Relaxed structures from a DFT study of SiCl3CH3 adsorbed on Si-terminated CoSi2(111)

They can include metastable forms and reference structures, such as a clean host or a free molecule. Learned potentials proposed many of the starting structures, and made any amorphous part.

A slab (CCl3Co36H3Si73), relaxed in rev-vdW-DF2 with the first 54 atoms held:
116
Lattice="11.3475 0 0 -5.6737 9.8272 0 0 0 30" pbc="T T F"
Si 0 2.184 6
Si 3.783 2.184 6
Si 7.565 2.184 6
Si -1.891 5.46 6
Si 1.891 5.46 6
Si 5.674 5.46 6
Si -3.782 8.735 6
Si 0 8.735 6
Si 3.783 8.735 6
Co 1.891 1.092 6.772
Co 5.674 1.092 6.772
Co 9.456 1.092 6.772
Co 0 4.368 6.772
Co 3.783 4.368 6.772
Co 7.565 4.368 6.772
Co -1.891 7.643 6.772
Co 1.891 7.643 6.772
Co 5.674 7.643 6.772
Si 0 0 7.544
Si 3.783 0 7.544
Si 7.565 0 7.544
Si -1.891 3.276 7.544
Si 1.891 3.276 7.544
Si 5.674 3.276 7.544
Si -3.783 6.552 7.544
Si 0 6.552 7.544
Si 3.783 6.552 7.544
Si 1.891 1.092 9.088
Si 5.674 1.092 9.088
Si 9.456 1.092 9.088
Si 0 4.368 9.088
Si 3.783 4.368 9.088
Si 7.565 4.368 9.088
Si -1.891 7.643 9.088
Si 1.891 7.643 9.088
Si 5.674 7.643 9.088
Co 0 0 9.861
Co 3.783 0 9.861
Co 7.565 0 9.861
Co -1.891 3.276 9.861
Co 1.891 3.276 9.861
Co 5.674 3.276 9.861
Co -3.783 6.552 9.861
Co 0 6.552 9.861
Co 3.783 6.552 9.861
Si 0 2.184 10.633
Si 3.783 2.184 10.633
Si 7.565 2.184 10.633
Si -1.891 5.46 10.633
Si 1.891 5.46 10.633
Si 5.674 5.46 10.633
Si -3.782 8.735 10.633
Si 0 8.735 10.633
Si 3.783 8.735 10.633
Si -1.855 3.256 12.193
Si 1.929 3.256 12.193
Si 5.708 3.256 12.193
Si -3.747 6.531 12.194
Si 0.036 6.529 12.193
Si 3.819 6.529 12.193
Si -5.637 9.806 12.193
Si -1.857 9.807 12.193
Si 1.926 9.806 12.194
Co 0.035 2.167 12.935
Co 3.814 2.166 12.938
Co 7.597 2.167 12.936
Co -1.859 5.441 12.939
Co 1.924 5.44 12.938
Co 5.707 5.441 12.939
Co -3.75 8.716 12.94
Co 0.031 8.715 12.936
Co 3.816 8.715 12.937
Si 1.919 1.076 13.714
Si 5.701 1.076 13.709
Si 9.485 1.077 13.703
Si 0.027 4.352 13.715
Si 3.81 4.352 13.716
Si 7.592 4.353 13.716
Si -1.865 7.627 13.717
Si 1.918 7.627 13.709
Si 5.702 7.627 13.716
Si 0.032 2.169 15.253
Si 3.81 2.168 15.256
Si 7.593 2.17 15.255
Si -1.863 5.443 15.258
Si 1.92 5.442 15.256
Si 5.702 5.443 15.258
Si -3.754 8.718 15.258
Si 0.025 8.717 15.253
Si 3.813 8.716 15.256
Co 1.918 1.077 16.018
Co 5.699 1.075 16.009
Co 9.487 1.079 15.997
Co 0.027 4.352 16.018
Co 3.81 4.352 16.02
Co 7.592 4.352 16.02
Co -1.864 7.628 16.023
Co 1.916 7.627 16.009
Co 5.7 7.628 16.02
Si -1.87 3.26 16.696
Si 1.912 3.263 16.7
Si 5.696 3.261 16.699
Si -3.762 6.539 16.702
Si 0.023 6.538 16.698
Si 3.802 6.541 16.7
Si -5.655 9.817 16.696
Si -1.87 9.817 16.697
Si 1.919 9.818 16.669
H 0.267 8.927 19.153
Cl 7.595 1.962 19.952
Cl 3.563 8.891 19.975
C 0.356 8.99 20.248
H -0.515 9.53 20.645
Si 7.585 0.048 20.712
H 0.366 7.972 20.663
Cl 7.778 0.173 22.751

A slab (CCl3Co36H3Si73), relaxed in rev-vdW-DF2 with the first 54 atoms held:
116
Lattice="11.3475 0 0 -5.6737 9.8272 0 0 0 30" pbc="T T F"
Si 0 2.184 6
Si 3.783 2.184 6
Si 7.565 2.184 6
Si -1.891 5.46 6
Si 1.891 5.46 6
Si 5.674 5.46 6
Si -3.782 8.735 6
Si 0 8.735 6
Si 3.783 8.735 6
Co 1.891 1.092 6.772
Co 5.674 1.092 6.772
Co 9.456 1.092 6.772
Co 0 4.368 6.772
Co 3.783 4.368 6.772
Co 7.565 4.368 6.772
Co -1.891 7.643 6.772
Co 1.891 7.643 6.772
Co 5.674 7.643 6.772
Si 0 0 7.544
Si 3.783 0 7.544
Si 7.565 0 7.544
Si -1.891 3.276 7.544
Si 1.891 3.276 7.544
Si 5.674 3.276 7.544
Si -3.783 6.552 7.544
Si 0 6.552 7.544
Si 3.783 6.552 7.544
Si 1.891 1.092 9.088
Si 5.674 1.092 9.088
Si 9.456 1.092 9.088
Si 0 4.368 9.088
Si 3.783 4.368 9.088
Si 7.565 4.368 9.088
Si -1.891 7.643 9.088
Si 1.891 7.643 9.088
Si 5.674 7.643 9.088
Co 0 0 9.861
Co 3.783 0 9.861
Co 7.565 0 9.861
Co -1.891 3.276 9.861
Co 1.891 3.276 9.861
Co 5.674 3.276 9.861
Co -3.783 6.552 9.861
Co 0 6.552 9.861
Co 3.783 6.552 9.861
Si 0 2.184 10.633
Si 3.783 2.184 10.633
Si 7.565 2.184 10.633
Si -1.891 5.46 10.633
Si 1.891 5.46 10.633
Si 5.674 5.46 10.633
Si -3.782 8.735 10.633
Si 0 8.735 10.633
Si 3.783 8.735 10.633
Si -1.856 3.254 12.193
Si 1.928 3.255 12.194
Si 5.711 3.256 12.193
Si -3.747 6.529 12.193
Si 0.036 6.531 12.193
Si 3.819 6.53 12.193
Si -5.638 9.806 12.193
Si -1.855 9.807 12.193
Si 1.927 9.806 12.193
Co 0.032 2.165 12.936
Co 3.818 2.166 12.936
Co 7.598 2.164 12.939
Co -1.859 5.44 12.936
Co 1.925 5.441 12.938
Co 5.706 5.44 12.939
Co -3.75 8.715 12.937
Co 0.034 8.716 12.938
Co 3.815 8.716 12.938
Si 1.919 1.076 13.705
Si 5.702 1.076 13.716
Si 9.484 1.075 13.713
Si 0.027 4.352 13.71
Si 3.81 4.352 13.716
Si 7.592 4.351 13.715
Si -1.863 7.627 13.711
Si 1.919 7.627 13.715
Si 5.701 7.627 13.714
Si 0.028 2.167 15.256
Si 3.814 2.168 15.253
Si 7.593 2.167 15.258
Si -1.864 5.441 15.254
Si 1.921 5.444 15.256
Si 5.702 5.442 15.258
Si -3.754 8.717 15.256
Si 0.03 8.718 15.256
Si 3.811 8.718 15.256
Co 1.921 1.077 16.001
Co 5.701 1.076 16.021
Co 9.483 1.075 16.016
Co 0.025 4.353 16.011
Co 3.809 4.351 16.021
Co 7.592 4.351 16.018
Co -1.864 7.625 16.011
Co 1.919 7.628 16.019
Co 5.7 7.627 16.016
Si -1.868 3.263 16.698
Si 1.908 3.263 16.686
Si 5.697 3.263 16.701
Si -3.76 6.539 16.698
Si 0.021 6.538 16.697
Si 3.804 6.539 16.701
Si -5.649 9.816 16.693
Si -1.872 9.81 16.686
Si 1.914 9.814 16.701
H 3.623 2.065 19.084
Cl 0.33 2.084 19.932
Cl -3.669 9.03 19.937
C 3.54 2.023 20.181
H 4.421 1.502 20.582
H 3.52 3.05 20.574
Si 1.999 1.128 20.668
Cl 1.823 1.029 22.71

A slab (CCl3Co36H3Si73), relaxed in rev-vdW-DF2 with the first 54 atoms held:
116
Lattice="11.3475 0 0 -5.6737 9.8272 0 0 0 30" pbc="T T F"
Si 0 2.184 6
Si 3.783 2.184 6
Si 7.565 2.184 6
Si -1.891 5.46 6
Si 1.891 5.46 6
Si 5.674 5.46 6
Si -3.782 8.735 6
Si 0 8.735 6
Si 3.783 8.735 6
Co 1.891 1.092 6.772
Co 5.674 1.092 6.772
Co 9.456 1.092 6.772
Co 0 4.368 6.772
Co 3.783 4.368 6.772
Co 7.565 4.368 6.772
Co -1.891 7.643 6.772
Co 1.891 7.643 6.772
Co 5.674 7.643 6.772
Si 0 0 7.544
Si 3.783 0 7.544
Si 7.565 0 7.544
Si -1.891 3.276 7.544
Si 1.891 3.276 7.544
Si 5.674 3.276 7.544
Si -3.783 6.552 7.544
Si 0 6.552 7.544
Si 3.783 6.552 7.544
Si 1.891 1.092 9.088
Si 5.674 1.092 9.088
Si 9.456 1.092 9.088
Si 0 4.368 9.088
Si 3.783 4.368 9.088
Si 7.565 4.368 9.088
Si -1.891 7.643 9.088
Si 1.891 7.643 9.088
Si 5.674 7.643 9.088
Co 0 0 9.861
Co 3.783 0 9.861
Co 7.565 0 9.861
Co -1.891 3.276 9.861
Co 1.891 3.276 9.861
Co 5.674 3.276 9.861
Co -3.783 6.552 9.861
Co 0 6.552 9.861
Co 3.783 6.552 9.861
Si 0 2.184 10.633
Si 3.783 2.184 10.633
Si 7.565 2.184 10.633
Si -1.891 5.46 10.633
Si 1.891 5.46 10.633
Si 5.674 5.46 10.633
Si -3.782 8.735 10.633
Si 0 8.735 10.633
Si 3.783 8.735 10.633
Si -1.854 3.254 12.193
Si 1.927 3.255 12.193
Si 5.71 3.255 12.194
Si -3.747 6.53 12.193
Si 0.037 6.53 12.193
Si 3.819 6.531 12.193
Si -5.639 9.807 12.193
Si -1.855 9.807 12.193
Si 1.929 9.806 12.193
Co 0.034 2.164 12.939
Co 3.815 2.165 12.938
Co 7.599 2.164 12.937
Co -1.858 5.439 12.937
Co 1.925 5.44 12.938
Co 5.706 5.441 12.938
Co -3.752 8.717 12.936
Co 0.034 8.717 12.937
Co 3.816 8.716 12.939
Si 1.919 1.076 13.716
Si 5.702 1.076 13.711
Si 9.485 1.076 13.715
Si 0.029 4.352 13.713
Si 3.81 4.352 13.715
Si 7.593 4.351 13.711
Si -1.864 7.628 13.705
Si 1.919 7.627 13.713
Si 5.702 7.627 13.716
Si 0.03 2.166 15.258
Si 3.812 2.168 15.256
Si 7.596 2.165 15.255
Si -1.861 5.441 15.256
Si 1.921 5.442 15.256
Si 5.702 5.442 15.256
Si -3.756 8.72 15.253
Si 0.031 8.718 15.256
Si 3.813 8.718 15.258
Co 1.92 1.075 16.021
Co 5.703 1.077 16.012
Co 9.485 1.075 16.019
Co 7.592 4.349 16.012
Co 0.028 4.351 16.016
Co 3.81 4.351 16.018
Co -1.865 7.628 16.001
Co 1.919 7.627 16.016
Co 5.702 7.627 16.021
Si -1.869 3.264 16.698
Si 1.914 3.263 16.701
Si 5.697 3.262 16.697
Si -3.757 6.534 16.686
Si 0.02 6.54 16.693
Si 3.804 6.538 16.701
Si -5.652 9.814 16.701
Si -1.864 9.814 16.686
Si 1.913 9.814 16.698
H -3.564 8.593 19.096
Cl -1.917 5.74 19.935
Cl -0.273 8.639 19.934
C -3.481 8.543 20.192
H -4.356 8.008 20.59
H -3.473 9.566 20.595
Si -1.929 7.662 20.672
Cl -1.746 7.559 22.713

A slab (CCl3Co36H3Si73), relaxed in rev-vdW-DF2 with the first 54 atoms held:
116
Lattice="11.3475 0 0 -5.6737 9.8272 0 0 0 30" pbc="T T F"
Si 0 2.184 6
Si 3.783 2.184 6
Si 7.565 2.184 6
Si -1.891 5.46 6
Si 1.891 5.46 6
Si 5.674 5.46 6
Si -3.782 8.735 6
Si 0 8.735 6
Si 3.783 8.735 6
Co 1.891 1.092 6.772
Co 5.674 1.092 6.772
Co 9.456 1.092 6.772
Co 0 4.368 6.772
Co 3.783 4.368 6.772
Co 7.565 4.368 6.772
Co -1.891 7.643 6.772
Co 1.891 7.643 6.772
Co 5.674 7.643 6.772
Si 0 0 7.544
Si 3.783 0 7.544
Si 7.565 0 7.544
Si -1.891 3.276 7.544
Si 1.891 3.276 7.544
Si 5.674 3.276 7.544
Si -3.783 6.552 7.544
Si 0 6.552 7.544
Si 3.783 6.552 7.544
Si 1.891 1.092 9.088
Si 5.674 1.092 9.088
Si 9.456 1.092 9.088
Si 0 4.368 9.088
Si 3.783 4.368 9.088
Si 7.565 4.368 9.088
Si -1.891 7.643 9.088
Si 1.891 7.643 9.088
Si 5.674 7.643 9.088
Co 0 0 9.861
Co 3.783 0 9.861
Co 7.565 0 9.861
Co -1.891 3.276 9.861
Co 1.891 3.276 9.861
Co 5.674 3.276 9.861
Co -3.783 6.552 9.861
Co 0 6.552 9.861
Co 3.783 6.552 9.861
Si 0 2.184 10.633
Si 3.783 2.184 10.633
Si 7.565 2.184 10.633
Si -1.891 5.46 10.633
Si 1.891 5.46 10.633
Si 5.674 5.46 10.633
Si -3.782 8.735 10.633
Si 0 8.735 10.633
Si 3.783 8.735 10.633
Si -1.855 3.255 12.194
Si 1.926 3.254 12.193
Si 5.711 3.254 12.193
Si -3.745 6.531 12.193
Si 0.034 6.531 12.193
Si 3.818 6.531 12.194
Si -5.637 9.807 12.193
Si -1.855 9.805 12.193
Si 1.926 9.807 12.193
Co 0.032 2.165 12.94
Co 3.815 2.162 12.935
Co 7.598 2.165 12.94
Co -1.859 5.44 12.939
Co 1.922 5.44 12.936
Co 5.709 5.441 12.937
Co -3.748 8.717 12.938
Co 0.032 8.717 12.938
Co 3.816 8.719 12.936
Si 1.919 1.076 13.715
Si 5.702 1.076 13.714
Si 9.484 1.077 13.717
Si 0.027 4.351 13.716
Si 3.81 4.351 13.703
Si 7.593 4.351 13.716
Si -1.864 7.627 13.716
Si 1.919 7.628 13.709
Si 5.702 7.628 13.709
Si 0.029 2.168 15.258
Si 3.811 2.163 15.253
Si 7.594 2.168 15.258
Si -1.862 5.443 15.258
Si 1.917 5.442 15.255
Si 5.706 5.442 15.256
Si -3.752 8.719 15.256
Si 0.028 8.719 15.256
Si 3.811 8.723 15.253
Co 1.919 1.076 16.018
Co 5.701 1.076 16.018
Co 9.484 1.077 16.022
Co 3.81 4.347 15.997
Co 0.027 4.352 16.02
Co 7.592 4.352 16.02
Co -1.864 7.627 16.02
Co 1.919 7.63 16.009
Co 5.701 7.63 16.009
Si -1.869 3.264 16.702
Si 1.916 3.265 16.696
Si 5.693 3.265 16.696
Si -3.763 6.54 16.7
Si 0.024 6.54 16.7
Si 3.805 6.532 16.669
Si -5.65 9.814 16.698
Si -1.869 9.815 16.7
Si 1.911 9.814 16.698
H 3.793 8.413 19.15
Cl 2.135 5.557 19.959
Cl 5.466 5.569 19.967
C 3.79 8.305 20.246
H 2.891 8.795 20.648
Si 3.795 6.516 20.711
H 4.682 8.802 20.654
Cl 3.792 6.289 22.75

A slab (CCl3Co36H3Si73), relaxed in rev-vdW-DF2 with the first 54 atoms held:
116
Lattice="11.3475 0 0 -5.6737 9.8272 0 0 0 30" pbc="T T F"
Si 0 2.184 6
Si 3.783 2.184 6
Si 7.565 2.184 6
Si -1.891 5.46 6
Si 1.891 5.46 6
Si 5.674 5.46 6
Si -3.782 8.735 6
Si 0 8.735 6
Si 3.783 8.735 6
Co 1.891 1.092 6.772
Co 5.674 1.092 6.772
Co 9.456 1.092 6.772
Co 0 4.368 6.772
Co 3.783 4.368 6.772
Co 7.565 4.368 6.772
Co -1.891 7.643 6.772
Co 1.891 7.643 6.772
Co 5.674 7.643 6.772
Si 0 0 7.544
Si 3.783 0 7.544
Si 7.565 0 7.544
Si -1.891 3.276 7.544
Si 1.891 3.276 7.544
Si 5.674 3.276 7.544
Si -3.783 6.552 7.544
Si 0 6.552 7.544
Si 3.783 6.552 7.544
Si 1.891 1.092 9.088
Si 5.674 1.092 9.088
Si 9.456 1.092 9.088
Si 0 4.368 9.088
Si 3.783 4.368 9.088
Si 7.565 4.368 9.088
Si -1.891 7.643 9.088
Si 1.891 7.643 9.088
Si 5.674 7.643 9.088
Co 0 0 9.861
Co 3.783 0 9.861
Co 7.565 0 9.861
Co -1.891 3.276 9.861
Co 1.891 3.276 9.861
Co 5.674 3.276 9.861
Co -3.783 6.552 9.861
Co 0 6.552 9.861
Co 3.783 6.552 9.861
Si 0 2.184 10.633
Si 3.783 2.184 10.633
Si 7.565 2.184 10.633
Si -1.891 5.46 10.633
Si 1.891 5.46 10.633
Si 5.674 5.46 10.633
Si -3.782 8.735 10.633
Si 0 8.735 10.633
Si 3.783 8.735 10.633
Si -1.854 3.253 12.193
Si 1.927 3.254 12.193
Si 5.71 3.254 12.194
Si -3.747 6.53 12.193
Si 0.036 6.53 12.193
Si 3.818 6.53 12.193
Si -5.639 9.807 12.193
Si -1.856 9.806 12.193
Si 1.929 9.805 12.193
Co 0.033 2.164 12.939
Co 3.815 2.165 12.938
Co 7.599 2.163 12.937
Co -1.858 5.439 12.937
Co 1.925 5.44 12.938
Co 5.706 5.44 12.938
Co -3.752 8.717 12.936
Co 0.034 8.716 12.937
Co 3.816 8.715 12.939
Si 1.919 1.076 13.716
Si 5.701 1.076 13.711
Si 9.484 1.075 13.715
Si 0.028 4.351 13.713
Si 3.81 4.351 13.715
Si 7.592 4.35 13.71
Si -1.864 7.627 13.705
Si 1.919 7.626 13.713
Si 5.701 7.626 13.716
Si 0.03 2.166 15.258
Si 3.811 2.167 15.256
Si 7.596 2.164 15.255
Si -1.862 5.44 15.256
Si 1.921 5.441 15.256
Si 5.701 5.441 15.256
Si -3.756 8.719 15.253
Si 0.03 8.718 15.256
Si 3.812 8.717 15.258
Co 1.919 1.074 16.021
Co 5.703 1.076 16.012
Co 9.484 1.075 16.019
Co 7.592 4.348 16.011
Co 0.028 4.351 16.016
Co 3.81 4.351 16.018
Co -1.866 7.627 16.001
Co 1.919 7.626 16.016
Co 5.702 7.626 16.021
Si -1.87 3.263 16.697
Si 1.913 3.263 16.701
Si 5.696 3.262 16.697
Si -3.758 6.533 16.685
Si 0.019 6.539 16.693
Si 3.804 6.537 16.701
Si -5.653 9.814 16.701
Si -1.864 9.813 16.687
Si 1.912 9.813 16.698
H -3.565 8.587 19.095
Cl -1.969 5.7 19.92
Cl -0.277 8.571 19.944
C -3.487 8.527 20.191
H -4.372 8.003 20.581
H -3.464 9.547 20.602
Si -1.952 7.618 20.671
Cl -1.778 7.497 22.711
